Relaxed crystal structures

CsBr3 (Pnma), relaxed in r2SCAN+rVV10:
{"group": "Pnma", "cell": {"a": 9.82, "b": 6.451, "c": 9.568}, "sites": [["Cs", "4c", 0.1837, 0.25, 0.0406], ["Br", "4c", 0.1206, 0.25, 0.5604], ["Br", "4c", 0.3237, 0.25, 0.3779], ["Br", "4c", 0.4362, 0.25, 0.7593]]}

CsYbBr3 (Pnma), relaxed in r2SCAN+rVV10:
{"group": "Pnma", "cell": {"a": 7.953, "b": 11.323, "c": 7.961}, "sites": [["Cs", "4c", 0.0232, 0.25, 0.9959], ["Yb", "4b", 0, 0, 0.5], ["Br", "4c", 0.5002, 0.25, 0.0377], ["Br", "8d", 0.2803, 0.0194, 0.7198]]}

CsTl2Br3 (P-3m1), relaxed in r2SCAN+rVV10:
{"group": "P-3m1", "cell": {"a": 5.699, "c": 7.189}, "sites": [["Cs", "1a", 0, 0, 0], ["Tl", "2d", "1/3", "2/3", 0.3547], ["Br", "1b", 0, 0, 0.5], ["Br", "2d", "1/3", "2/3", 0.8041]]}

CsTl3Br4 (R-3m), relaxed in r2SCAN+rVV10:
{"group": "R-3m", "cell": {"a": 5.681, "c": 28.231}, "sites": [["Cs", "3a", 0, 0, 0], ["Tl", "3b", 0, 0, 0.5], ["Tl", "6c", 0, 0, 0.2447], ["Br", "6c", 0, 0, 0.1292], ["Br", "6c", 0, 0, 0.3817]]}

Cs2Tl5Br7 (R-3m), relaxed in r2SCAN+rVV10:
{"group": "R-3m", "cell": {"a": 5.689, "c": 49.792}, "sites": [["Cs", "6c", 0, 0, 0.4278], ["Tl", "3a", 0, 0, 0], ["Tl", "6c", 0, 0, 0.2892], ["Tl", "6c", 0, 0, 0.1455], ["Br", "6c", 0, 0, 0.3545], ["Br", "6c", 0, 0, 0.067], ["Br", "6c", 0, 0, 0.2107], ["Br", "3b", 0, 0, 0.5]]}

CsTl4Br5 (C2/m), relaxed in r2SCAN+rVV10:
{"group": "C2/m", "cell": {"a": 17.056, "b": 5.633, "c": 7.03, "beta": 105.98}, "sites": [["Cs", "2a", 0, 0, 0], ["Tl", "4i", 0.2063, 0, 0.7996], ["Tl", "4i", 0.3976, 0, 0.5767], ["Br", "2c", 0, 0, 0.5], ["Br", "4i", 0.2039, 0, 0.3142], ["Br", "4i", 0.3921, 0, 0.108]]}
